Relaxed structures from a DFT study of interstitial H near the interface of HfO2/SiO2 on Si(001)

They can include metastable forms and reference structures, such as a clean host or a free molecule. Learned potentials proposed many of the starting structures, and made any amorphous part.

A periodic cell (H5Hf33O130Si122, charge +1), relaxed in r2SCAN:
290
Lattice="10.8885 0 0 0 10.8885 0 1.0762 -0.3654 37.9438" pbc="T T T"
O 2.872 2.744 0.149
O 8.335 8.128 0.2
Si 9.481 9.282 0.236
Si 4.054 3.869 0.261
Si 2.025 7.059 0.347
Si 1.607 1.747 0.398
Si 4.123 9.402 0.392
Si 7.533 1.812 0.539
Si 7.218 6.983 0.474
Si 9.205 3.595 0.579
Si 0.265 8.162 1.515
Si 2.846 0.064 1.591
Si 5.697 2.797 1.627
Si 8.509 0.037 1.689
Si 3.056 5.479 1.694
Si 5.653 8.212 1.72
Si 0.119 2.78 1.836
Si 8.329 5.398 1.776
Si 4.293 1.393 2.948
Si 1.589 4.173 3.039
Si 9.808 6.81 2.97
Si 1.549 9.543 2.977
Si 7.057 9.593 3.019
Si 6.949 4.116 3.136
Si 4.363 6.821 3.106
Si 9.803 1.308 3.175
Si 8.428 8.187 4.339
Si 5.652 0.049 4.355
Si 2.946 2.749 4.351
Si 8.368 2.719 4.421
Si 0.247 5.506 4.405
Si 2.933 8.203 4.366
Si 0.277 -0.039 4.474
Si 5.666 5.483 4.509
Si 9.777 4.101 5.734
Si 4.304 9.569 5.733
Si 1.626 1.385 5.772
Si 6.999 1.377 5.766
Si 4.27 4.093 5.773
Si 1.587 6.858 5.764
Si 7.082 6.855 5.771
Si 9.754 9.512 5.779
Si 2.97 0.032 7.146
Si 8.379 0.012 7.1
Si 0.229 2.735 7.12
Si 5.644 2.745 7.118
Si 2.921 5.467 7.112
Si 8.454 5.48 7.105
Si 0.228 8.174 7.146
Si 5.692 8.226 7.099
Si 7.081 4.084 8.417
Si 4.276 6.867 8.434
Si 4.338 1.385 8.519
Si 9.726 1.372 8.474
Si 1.566 4.128 8.487
Si 9.771 6.823 8.525
Si 1.586 9.541 8.49
Si 7.046 9.565 8.496
Si 5.883 5.677 9.64
Si 11.057 -0.026 9.825
Si 2.911 2.735 9.821
Si 5.703 0.027 9.87
Si 8.357 2.719 9.859
Si 11.102 5.447 9.885
Si 2.958 8.197 9.865
Si 8.405 8.207 9.865
H 5.169 4.582 10.556
Si 1.545 1.351 11.101
Si 9.694 4.087 11.204
Si 1.583 6.829 11.213
Si 4.362 9.546 11.207
Si 7.024 1.363 11.291
Si 7.051 6.872 11.263
Si 9.72 9.549 11.284
Si 4.099 3.886 11.507
Si 2.971 0.073 12.434
Si 11.054 2.649 12.45
Si 8.35 5.446 12.597
Si 11.114 8.172 12.596
Si 8.328 -0.033 12.709
Si 2.931 5.552 12.658
Si 5.677 8.196 12.65
Si 5.687 2.658 12.758
Si 1.523 4.023 13.739
Si 1.673 9.596 13.777
Si 4.271 1.258 14.011
Si 9.784 1.317 13.951
Si 9.742 6.807 13.954
Si 7.013 4.12 14.064
Si 4.268 6.921 14.078
Si 7.01 9.478 14.181
Si 2.62 2.506 15.111
Si 10.942 5.177 15.11
Si 0.551 0.17 15.196
Si 8.73 2.955 15.222
Si 5.849 5.761 15.35
Si 3.272 8.755 15.264
Si 5.103 10.357 15.307
Si 8.252 7.84 15.488
O 1.547 1.39 15.634
O 9.845 4.077 15.693
O 7.064 6.763 15.775
H 0.86 5.801 16.178
O 3.041 3.344 16.428
O 8.173 2.174 16.537
O 11.194 10.225 16.583
H 5.388 -0.099 16.704
O 5.091 5.424 16.743
O 2.476 8.625 16.714
O 8.918 8.102 16.964
Si 1.277 9.35 17.574
O 6.466 3.563 17.862
Si 7.843 2.722 18.034
Si 2.577 3.387 17.987
O 10.021 5.911 17.981
O 1.054 3.981 18.089
Si 5.305 4.653 18.148
Si 9.778 7.497 18.222
O 11.219 8.236 18.255
O 9.211 3.477 18.508
O 2.673 1.895 18.57
O 3.818 4.215 18.655
Si 10.487 4.501 18.668
O 1.969 10.264 18.706
O 7.407 1.521 18.99
O 5.952 5.574 19.304
Si 2.068 0.766 19.547
O 8.987 7.735 19.637
O 0.566 1.284 19.897
O 6.658 10.076 19.99
O 10.714 4.766 20.229
Si 7.522 0.55 20.27
O 9.125 0.277 20.417
Si 6.389 5.197 20.826
O 2.938 0.589 20.885
Si 10.381 1.044 21.06
O 7.831 4.533 21.08
Si 9.193 8.001 21.235
Hf 5.992 8.814 21.337
O 5.283 4.164 21.444
O 6.389 6.674 21.515
O 10.373 8.96 21.565
O 7.082 1.21 21.665
O 3.251 5.763 21.666
Hf 9.712 4.474 21.85
O 10.026 2.431 21.897
O 4.139 8.238 21.867
O 9.317 6.592 22.085
O 7.86 8.589 22.065
O 2.853 3.147 22.174
Si 3.887 4.373 22.202
O 1.544 7.701 22.152
O 11.021 0.285 22.341
Si 3.01 7.193 22.37
O 5.376 10.296 22.588
Hf 3.154 1.042 22.806
O 11.292 4.824 23.15
Hf 0.687 9.239 23.124
Hf 7.582 6.656 23.347
O 2.575 9.962 23.291
Hf 6.576 0.858 23.555
O 4.905 1.974 23.596
O 1.584 1.818 23.734
O 6.469 5.024 23.819
O 3.836 4.612 23.857
Hf 10.43 1.545 23.967
O 8.406 1.995 24.011
O 8.859 4.875 23.952
O 3.345 7.221 24.045
O 5.876 7.635 24.034
Hf 4.428 9.207 24.138
Hf 1.843 3.834 24.179
Hf 10.429 6.04 24.742
O 11.46 7.835 24.66
O 10.632 10.607 24.737
O 8.733 7.465 24.795
O 6.215 10.156 24.901
Hf 7.499 3.618 25.016
Hf 5.037 5.937 24.985
O 3.712 0.346 25.054
O 10.997 3.083 25.261
O 1.379 5.487 25.471
O 6.581 1.681 25.557
Hf 4.541 2.212 25.732
O 2.713 3.017 25.902
O 5.585 4.023 25.929
Hf 2.153 7.325 26.012
O 3.712 8.781 26.036
O 6.699 6.281 26.321
O 3.758 6.034 26.509
O 8.598 9.778 26.527
O 9.788 6 26.614
Hf 6.814 -0.24 26.768
Hf 8.295 7.597 26.791
Hf 10.517 10.428 26.792
O 1.45 0.784 26.851
O 7.993 3.766 26.908
O 1.276 9.127 26.869
Hf 3.014 10.483 26.907
O 9.92 1.461 27.032
Hf 0.934 2.723 27.16
O 4.686 0.894 27.355
O 6.495 8.817 27.56
Hf 6.506 4.924 27.892
O 9.97 7.952 28.023
O 1.939 6.909 28.071
O 7.263 1.138 28.198
O 10.386 3.92 28.206
O 2.238 3.797 28.321
Hf 8.872 2.502 28.378
O 4.902 3.669 28.447
Hf 3.374 5.478 28.492
O 8.019 6.18 28.55
Hf 9.951 5.861 28.753
O 5.22 6.392 28.849
O 2.766 9.726 28.865
O 10.616 10.341 28.875
Hf 0.831 8.52 28.975
Hf 5.594 1.885 29.204
O 0.922 1.873 29.349
O 7.294 3.478 29.404
Hf 5.764 8.331 29.39
O 5.403 10.485 29.656
O 3.726 1.511 29.901
O 11.065 6.945 30.116
Hf 2.354 2.975 30.201
O 9.273 1.888 30.275
O 2.904 5.12 30.381
O 7.38 8.211 30.371
Hf 3.6 10.366 30.518
Hf 10.896 0.497 30.584
O 9.534 4.672 30.742
O 4.4 8.474 30.89
O 0.924 9.37 30.884
O 5.851 2.504 31.238
Hf 7.925 3.251 31.391
O 1.941 0.866 31.608
O 1.054 3.696 31.654
Si 7.708 8.414 31.939
Si 10.575 4.512 31.957
O 3.501 3.388 32.071
O 7.071 4.934 32.077
Hf 11.162 7.873 32.129
O 9.17 7.854 32.208
O 9.879 0.098 32.277
O 2.393 7.219 32.258
O 7.456 9.961 32.312
Si 4.829 2.603 32.508
Hf 2.512 5.192 32.454
O 7.808 1.718 32.636
O 11.233 5.822 32.623
O 3.208 9.844 32.7
O 6.498 7.598 32.758
Si 8.406 0.254 32.917
O 4.257 1.125 32.894
O 4.722 5.95 32.946
Si 2.744 0.481 32.992
Hf 4.055 7.96 32.951
O 9.76 3.6 33.066
Si 6.372 5.945 33.089
O 5.443 3.32 33.842
O 11.204 8.723 33.925
O 1.924 0.784 34.317
O 2.43 5.204 34.422
O 8.263 0.071 34.545
O 7.184 5.843 34.506
Si 9.981 3.447 34.721
O 3.413 7.627 34.817
O 11.506 2.892 35.073
O 9.259 7.475 35.245
O 3.487 2.548 35.337
O 8.79 2.52 35.264
O 9.638 4.92 35.284
Si 1.955 1.967 35.433
Si 5.114 2.803 35.364
Si 2.44 6.462 35.43
Si 10.758 8.144 35.35
Si 7.812 1.25 35.548
O 6.199 1.578 35.528
Si 8.486 6.067 35.46
O 11.824 6.992 35.745
O 5.444 3.817 36.607
O 10.808 9.237 36.591
O 1.864 1.282 36.906
O 2.877 5.893 36.898
O 7.868 6.005 36.968
O 8.159 0.787 37.053
H 5.853 9.611 37.131
H 10.782 3.666 37.206
O 4.118 7.9 37.869

A periodic cell (H5Hf33O130Si122, charge +1), relaxed in r2SCAN:
290
Lattice="10.8885 0 0 0 10.8885 0 1.0762 -0.3654 37.9438" pbc="T T T"
O 2.869 2.735 0.142
O 8.33 8.119 0.197
Si 9.476 9.273 0.237
Si 4.048 3.861 0.261
Si 2.019 7.05 0.345
Si 1.603 1.738 0.394
Si 4.12 9.391 0.388
Si 7.529 1.802 0.535
Si 7.213 6.973 0.472
Si 9.2 3.584 0.576
Si 0.259 8.15 1.512
Si 2.841 0.055 1.585
Si 5.694 2.784 1.622
Si 8.501 0.026 1.688
Si 3.044 5.468 1.695
Si 5.646 8.199 1.718
Si 0.114 2.77 1.833
Si 8.323 5.386 1.771
Si 4.292 1.379 2.942
Si 1.577 4.163 3.044
Si 9.803 6.796 2.967
Si 1.546 9.531 2.969
Si 7.051 9.577 3.018
Si 6.943 4.102 3.132
Si 4.356 6.809 3.104
Si 9.798 1.298 3.17
Si 2.95 2.741 4.34
Si 8.421 8.167 4.337
Si 5.644 0.028 4.355
Si 8.364 2.708 4.416
Si 0.23 5.494 4.415
Si 2.924 8.192 4.362
Si 5.659 5.466 4.504
Si 0.274 10.837 4.464
Si 9.749 4.094 5.749
Si 4.3 9.544 5.738
Si 1.633 1.372 5.75
Si 6.995 1.364 5.754
Si 4.262 4.085 5.775
Si 1.582 6.848 5.762
Si 7.076 6.832 5.771
Si 9.752 9.495 5.766
Si 2.963 0.019 7.135
Si 8.377 -0.005 7.08
Si 0.251 2.735 7.089
Si 5.649 2.733 7.107
Si 2.923 5.473 7.116
Si 8.408 5.452 7.141
Si 0.218 8.16 7.145
Si 5.671 8.176 7.102
Si 9.77 1.346 8.417
Si 4.319 1.396 8.495
Si 1.574 4.12 8.477
Si 7.003 4.085 8.471
Si 4.308 6.805 8.478
Si 9.757 6.806 8.521
Si 1.589 9.526 8.481
Si 7.052 9.52 8.46
Si 5.663 -0.028 9.8
Si 11.079 -0.024 9.814
Si 8.427 2.73 9.768
Si 2.956 2.783 9.83
Si 2.96 8.176 9.846
Si 11.104 5.444 9.878
Si 5.67 5.453 9.857
Si 8.381 8.172 9.867
Si 7.25 1.143 11.046
Si 1.563 1.387 11.071
Si 9.693 4.088 11.203
Si 1.576 6.837 11.215
Si 6.996 6.827 11.224
Si 4.354 9.528 11.204
Si 4.263 4.173 11.258
Si 9.734 9.523 11.254
H 6.449 2.252 11.873
Si 2.964 0.09 12.396
Si 11.067 2.662 12.438
Si 8.339 5.474 12.579
Si 2.936 5.556 12.627
Si 5.685 8.187 12.639
Si 11.116 8.178 12.596
Si 8.372 -0.072 12.717
Si 5.461 2.957 12.894
Si 1.516 4.059 13.722
Si 1.667 9.629 13.763
Si 9.783 1.343 13.934
Si 4.229 1.289 13.984
Si 9.726 6.825 13.953
Si 7.029 4.201 14.113
Si 4.246 6.949 14.063
Si 6.997 9.49 14.164
Si 2.582 2.541 15.104
Si 10.931 5.194 15.099
Si 0.54 0.191 15.189
Si 8.722 2.963 15.227
Si 3.272 8.796 15.247
Si 5.108 10.408 15.284
Si 5.829 5.834 15.372
Si 8.248 7.878 15.491
O 1.523 1.418 15.636
O 9.84 4.084 15.684
O 7.03 6.843 15.812
H 0.845 5.817 16.172
O 3.036 3.359 16.422
O 8.173 2.175 16.539
O 11.189 10.24 16.573
H 5.396 -0.035 16.676
O 2.485 8.664 16.701
O 5.073 5.463 16.755
O 8.933 8.134 16.957
Si 1.28 9.371 17.565
O 6.46 3.584 17.834
Si 7.834 2.74 18.03
Si 2.572 3.403 17.983
O 10.017 5.93 17.975
O 1.048 3.997 18.082
Si 5.3 4.671 18.146
Si 9.786 7.518 18.216
O 11.231 8.248 18.244
O 9.202 3.498 18.498
O 2.668 1.912 18.566
O 3.814 4.227 18.651
Si 10.482 4.519 18.662
O 1.964 10.285 18.701
O 7.391 1.55 18.996
O 5.954 5.579 19.305
Si 2.065 0.784 19.546
O 8.992 7.756 19.629
O 0.564 1.303 19.897
O 6.654 10.095 19.985
O 10.709 4.781 20.223
Si 7.517 0.569 20.269
O 9.12 0.298 20.405
Si 6.388 5.208 20.828
O 2.936 0.604 20.882
Si 10.376 1.06 21.057
O 7.83 4.543 21.081
Si 9.192 8.016 21.229
Hf 5.99 8.829 21.332
O 5.28 4.175 21.443
O 6.387 6.687 21.511
O 10.373 8.974 21.56
O 7.081 1.222 21.667
O 3.249 5.776 21.661
Hf 9.712 4.488 21.848
O 10.023 2.445 21.896
O 4.138 8.249 21.86
O 9.314 6.606 22.078
O 1.542 7.713 22.147
O 7.859 8.604 22.058
O 2.851 3.159 22.172
Si 3.884 4.386 22.199
O 11.013 0.297 22.338
Si 3.008 7.205 22.365
O 5.373 10.308 22.586
Hf 3.153 1.054 22.805
O 11.292 4.837 23.146
Hf 0.685 9.25 23.12
Hf 7.581 6.669 23.343
O 2.573 9.974 23.286
Hf 6.574 0.869 23.556
O 4.903 1.986 23.596
O 1.581 1.828 23.73
O 6.469 5.037 23.814
O 3.833 4.626 23.853
O 8.858 4.888 23.947
Hf 10.427 1.555 23.966
O 8.403 2.005 24.01
O 3.344 7.233 24.04
O 5.875 7.647 24.031
Hf 4.426 9.219 24.136
Hf 1.841 3.845 24.177
Hf 10.428 6.051 24.741
O 11.46 7.845 24.656
O 10.63 10.616 24.733
O 8.732 7.476 24.792
O 6.214 10.165 24.899
Hf 7.498 3.63 25.012
Hf 5.036 5.948 24.981
O 3.71 0.355 25.052
O 10.995 3.093 25.257
O 1.378 5.497 25.469
O 6.579 1.69 25.557
Hf 4.54 2.221 25.733
O 2.712 3.026 25.898
O 5.583 4.033 25.921
Hf 2.152 7.334 26.009
O 3.711 8.79 26.033
O 6.698 6.288 26.316
O 3.757 6.043 26.504
O 8.596 9.786 26.525
O 9.786 6.008 26.611
Hf 6.811 -0.234 26.767
O 1.449 0.791 26.846
Hf 8.293 7.604 26.789
Hf 10.515 10.436 26.789
O 7.992 3.773 26.903
O 1.274 9.134 26.866
Hf 3.011 10.491 26.906
O 9.918 1.469 27.027
Hf 0.931 2.73 27.157
O 4.686 0.898 27.352
O 6.493 8.822 27.557
Hf 6.504 4.93 27.888
O 9.967 7.958 28.022
O 1.939 6.917 28.068
O 7.263 1.144 28.195
O 10.384 3.927 28.203
O 2.236 3.803 28.317
Hf 8.87 2.508 28.375
O 4.901 3.671 28.437
Hf 3.371 5.485 28.487
O 8.016 6.186 28.547
Hf 9.948 5.867 28.751
O 5.218 6.396 28.844
O 2.763 9.734 28.863
O 10.614 10.348 28.871
Hf 0.828 8.525 28.973
Hf 5.593 1.891 29.201
O 0.92 1.879 29.344
O 7.292 3.484 29.4
Hf 5.762 8.335 29.387
O 5.403 10.49 29.652
O 3.724 1.517 29.896
O 11.064 6.949 30.113
Hf 2.352 2.979 30.197
O 9.272 1.894 30.271
O 2.905 5.123 30.376
O 7.377 8.21 30.368
Hf 3.601 10.372 30.515
Hf 10.894 0.503 30.581
O 9.53 4.678 30.739
O 4.398 8.478 30.886
O 0.917 9.374 30.881
O 5.847 2.511 31.234
Hf 7.922 3.255 31.388
O 1.938 0.87 31.602
O 1.051 3.702 31.648
Si 7.705 8.416 31.935
Si 10.572 4.516 31.954
O 3.497 3.391 32.068
O 7.068 4.938 32.072
Hf 11.158 7.877 32.128
O 9.167 7.857 32.204
O 9.876 0.102 32.272
O 2.389 7.223 32.254
O 7.453 9.965 32.303
Hf 2.509 5.196 32.45
Si 4.826 2.607 32.506
O 7.804 1.721 32.63
O 11.229 5.826 32.62
O 3.204 9.847 32.694
O 6.495 7.601 32.756
Si 8.402 0.257 32.911
O 4.254 1.126 32.886
O 4.718 5.953 32.941
Hf 4.051 7.963 32.949
Si 2.74 0.484 32.987
O 9.758 3.601 33.061
Si 6.368 5.948 33.086
O 5.438 3.322 33.84
O 11.199 8.725 33.925
O 1.92 0.786 34.311
O 2.427 5.203 34.416
O 8.258 0.071 34.537
O 7.18 5.844 34.502
Si 9.978 3.446 34.717
O 3.409 7.626 34.813
O 11.503 2.892 35.068
O 9.255 7.473 35.242
O 3.484 2.547 35.333
O 8.787 2.518 35.258
O 9.634 4.919 35.279
Si 10.754 8.142 35.349
Si 1.951 1.966 35.43
Si 5.11 2.803 35.362
Si 2.436 6.46 35.427
Si 7.809 1.248 35.543
O 6.196 1.577 35.524
Si 8.481 6.066 35.458
O 11.821 6.99 35.739
O 5.439 3.814 36.608
O 10.803 9.232 36.591
O 1.86 1.278 36.901
O 2.871 5.887 36.893
O 8.158 0.78 37.046
O 7.863 5.999 36.965
H 5.849 9.598 37.126
H 10.775 3.656 37.201
O 4.114 7.889 37.866

A periodic cell (H5Hf33O130Si122, charge +1), relaxed in r2SCAN:
290
Lattice="10.8885 0 0 0 10.8885 0 1.0762 -0.3654 37.9438" pbc="T T T"
O 2.872 2.727 0.145
O 8.337 8.109 0.2
Si 9.478 9.266 0.234
Si 4.05 3.853 0.258
Si 2.023 7.045 0.341
Si 1.606 1.731 0.393
Si 4.127 9.385 0.388
Si 7.532 1.799 0.53
Si 7.218 6.964 0.471
Si 9.208 3.582 0.576
Si 0.264 8.145 1.52
Si 2.847 0.048 1.591
Si 5.697 2.776 1.629
Si 8.499 0.022 1.688
Si 3.046 5.461 1.698
Si 5.651 8.19 1.723
Si 0.119 2.763 1.838
Si 8.33 5.379 1.779
Si 4.295 1.373 2.947
Si 1.584 4.156 3.046
Si 9.807 6.792 2.971
Si 1.55 9.526 2.974
Si 7.053 9.573 3.016
Si 6.949 4.093 3.136
Si 4.359 6.798 3.104
Si 9.798 1.291 3.168
Si 8.424 8.17 4.343
Si 5.648 0.021 4.366
Si 2.957 2.736 4.356
Si 8.371 2.701 4.429
Si 0.234 5.485 4.424
Si 2.931 8.184 4.371
Si 5.662 5.453 4.512
Si 0.27 10.831 4.468
Si 1.619 1.373 5.75
Si 4.299 9.54 5.744
Si 6.997 1.359 5.763
Si 4.272 4.074 5.792
Si 9.752 4.093 5.759
Si 1.584 6.842 5.766
Si 7.07 6.838 5.761
Si 9.751 9.498 5.776
Si 2.954 0.022 7.133
Si 8.378 -0.007 7.106
Si 0.25 2.732 7.114
Si 5.659 2.718 7.14
Si 2.928 5.466 7.131
Si 8.4 5.463 7.134
Si 5.67 8.167 7.114
Si 0.22 8.157 7.153
Si 9.766 1.352 8.448
Si 4.331 1.347 8.502
Si 1.6 4.101 8.495
Si 7.036 4.086 8.471
Si 4.317 6.789 8.492
Si 9.767 6.794 8.519
Si 1.592 9.522 8.481
Si 7.055 9.498 8.472
Si 5.687 -0.062 9.815
Si 11.085 -0.027 9.825
Si 8.428 2.738 9.797
Si 3.002 2.772 9.858
Si 5.666 5.418 9.882
Si 11.121 5.439 9.884
Si 2.962 8.173 9.856
Si 8.388 8.154 9.873
H 5.831 2.503 10.325
Si 1.571 1.389 11.074
Si 6.842 1.553 11.086
Si 9.699 4.101 11.2
Si 6.989 6.82 11.226
Si 1.556 6.861 11.215
Si 4.351 9.526 11.206
Si 9.666 9.583 11.243
Si 4.309 4.129 11.319
Si 2.975 0.099 12.417
Si 11.064 2.666 12.44
Si 8.334 5.465 12.592
Si 2.933 5.555 12.619
Si 5.673 8.183 12.645
Si 11.067 8.219 12.602
Si 8.276 0.005 12.681
Si 5.631 2.788 12.786
Si 1.519 4.062 13.714
Si 1.67 9.618 13.751
Si 9.758 1.334 13.904
Si 9.727 6.819 13.947
Si 4.264 1.305 13.988
Si 7.029 4.146 14.088
Si 4.233 6.934 14.058
Si 6.987 9.508 14.148
Si 2.591 2.54 15.095
Si 10.946 5.194 15.106
Si 0.54 0.186 15.18
Si 8.742 2.971 15.232
Si 3.265 8.776 15.255
Si 5.087 10.396 15.289
Si 5.829 5.797 15.352
Si 8.242 7.864 15.486
O 1.504 1.429 15.61
O 9.861 4.087 15.702
O 7.024 6.824 15.776
H 0.855 5.83 16.175
O 3.026 3.357 16.421
O 8.196 2.175 16.543
O 11.187 10.244 16.568
H 5.386 -0.075 16.687
O 5.085 5.444 16.748
O 2.466 8.648 16.704
O 8.908 8.118 16.963
Si 1.267 9.367 17.565
O 6.468 3.572 17.843
Si 7.844 2.731 18.032
Si 2.572 3.398 17.982
O 10.015 5.926 17.982
O 1.051 3.997 18.092
Si 5.306 4.658 18.142
Si 9.771 7.512 18.219
O 11.208 8.255 18.246
O 9.207 3.493 18.513
O 2.665 1.904 18.562
O 3.82 4.215 18.65
Si 10.484 4.516 18.668
O 1.956 10.278 18.7
O 7.401 1.537 18.993
O 5.954 5.572 19.303
Si 2.062 0.778 19.542
O 8.98 7.748 19.636
O 11.45 1.299 19.896
O 6.656 10.085 19.987
O 10.711 4.782 20.229
Si 7.518 0.559 20.268
O 9.121 0.286 20.414
Si 6.386 5.2 20.826
O 2.933 0.599 20.879
Si 10.377 1.053 21.057
O 7.827 4.537 21.085
Si 9.186 8.008 21.234
Hf 5.989 8.82 21.33
O 5.277 4.168 21.443
O 6.384 6.679 21.512
O 10.366 8.968 21.567
O 7.079 1.216 21.665
O 3.246 5.769 21.662
Hf 9.71 4.481 21.848
O 10.022 2.437 21.897
O 4.137 8.242 21.867
O 9.311 6.598 22.083
O 1.54 7.708 22.146
O 7.853 8.595 22.064
O 2.846 3.153 22.171
Si 3.881 4.378 22.198
O 11.02 0.292 22.337
Si 3.005 7.198 22.366
O 5.372 10.299 22.584
Hf 3.148 1.047 22.801
O 11.289 4.831 23.148
Hf 0.683 9.244 23.12
Hf 7.577 6.659 23.344
O 2.572 9.967 23.286
Hf 6.572 0.861 23.552
O 4.9 1.978 23.593
O 1.581 1.822 23.732
O 6.465 5.027 23.816
O 3.831 4.617 23.853
O 8.855 4.88 23.95
Hf 10.426 1.549 23.964
O 8.402 1.998 24.009
O 3.34 7.224 24.042
O 5.871 7.636 24.034
Hf 4.424 9.21 24.133
Hf 1.839 3.838 24.176
Hf 10.425 6.045 24.74
O 11.457 7.838 24.656
O 10.627 10.61 24.733
O 8.728 7.469 24.793
O 6.211 10.157 24.897
Hf 7.495 3.621 25.012
Hf 5.033 5.939 24.982
O 3.708 0.348 25.052
O 10.992 3.086 25.257
O 1.374 5.491 25.47
O 6.576 1.682 25.555
Hf 4.537 2.214 25.729
O 2.71 3.02 25.899
O 5.581 4.025 25.925
Hf 2.149 7.328 26.008
O 3.709 8.784 26.032
O 6.695 6.281 26.318
O 3.754 6.036 26.505
O 8.594 9.78 26.524
O 9.783 6.002 26.611
Hf 6.809 -0.24 26.764
O 1.446 0.785 26.846
Hf 8.29 7.598 26.788
Hf 10.513 10.43 26.787
O 7.989 3.766 26.904
O 1.271 9.128 26.865
Hf 3.01 10.485 26.903
O 9.916 1.463 27.027
Hf 0.93 2.724 27.156
O 4.683 0.894 27.352
O 6.491 8.816 27.556
Hf 6.502 4.923 27.888
O 9.965 7.952 28.021
O 1.936 6.911 28.068
O 7.26 1.137 28.194
O 10.381 3.92 28.203
O 2.234 3.798 28.317
Hf 8.868 2.502 28.373
O 4.898 3.667 28.442
Hf 3.369 5.479 28.486
O 8.014 6.179 28.547
Hf 9.946 5.861 28.749
O 5.215 6.391 28.844
O 2.762 9.726 28.861
O 10.612 10.342 28.87
Hf 0.827 8.519 28.971
Hf 5.591 1.885 29.199
O 0.918 1.874 29.344
O 7.29 3.477 29.4
Hf 5.76 8.329 29.385
O 5.4 10.483 29.651
O 3.723 1.51 29.897
O 11.061 6.944 30.113
Hf 2.351 2.974 30.195
O 9.27 1.888 30.27
O 2.901 5.119 30.376
O 7.375 8.205 30.366
Hf 3.597 10.365 30.513
Hf 10.893 0.497 30.578
O 9.529 4.671 30.739
O 4.397 8.472 30.886
O 0.919 9.369 30.879
O 5.847 2.503 31.234
Hf 7.922 3.249 31.386
O 1.937 0.865 31.603
O 1.051 3.696 31.648
Si 7.704 8.411 31.934
Si 10.572 4.51 31.953
O 3.498 3.386 32.066
O 7.068 4.932 32.073
Hf 11.157 7.872 32.124
O 9.165 7.853 32.204
O 9.876 0.095 32.271
O 2.388 7.218 32.254
O 7.452 9.96 32.303
Hf 2.508 5.191 32.447
Si 4.825 2.601 32.504
O 7.805 1.716 32.633
O 11.229 5.821 32.62
O 3.205 9.842 32.695
O 6.495 7.596 32.755
Si 8.402 0.251 32.91
O 4.253 1.123 32.89
O 4.718 5.948 32.941
Hf 4.051 7.958 32.946
Si 2.74 0.479 32.986
O 9.759 3.595 33.061
Si 6.368 5.943 33.085
O 5.438 3.318 33.839
O 11.198 8.719 33.922
O 1.921 0.779 34.312
O 2.426 5.197 34.415
O 8.259 0.064 34.536
O 7.179 5.838 34.503
Si 9.979 3.441 34.716
O 3.409 7.622 34.813
O 11.502 2.886 35.071
O 9.254 7.468 35.243
O 3.484 2.542 35.335
O 8.787 2.513 35.258
O 9.635 4.914 35.279
Si 10.754 8.136 35.346
Si 1.952 1.96 35.429
Si 5.111 2.797 35.359
Si 2.436 6.455 35.423
Si 7.808 1.243 35.539
O 6.195 1.571 35.521
Si 8.482 6.059 35.456
O 11.82 6.985 35.74
O 5.441 3.806 36.606
O 10.802 9.227 36.59
O 1.862 1.271 36.901
O 2.872 5.883 36.891
O 8.155 0.777 37.044
O 7.866 5.991 36.965
H 5.857 9.59 37.126
H 10.784 3.658 37.204
O 4.12 7.883 37.867
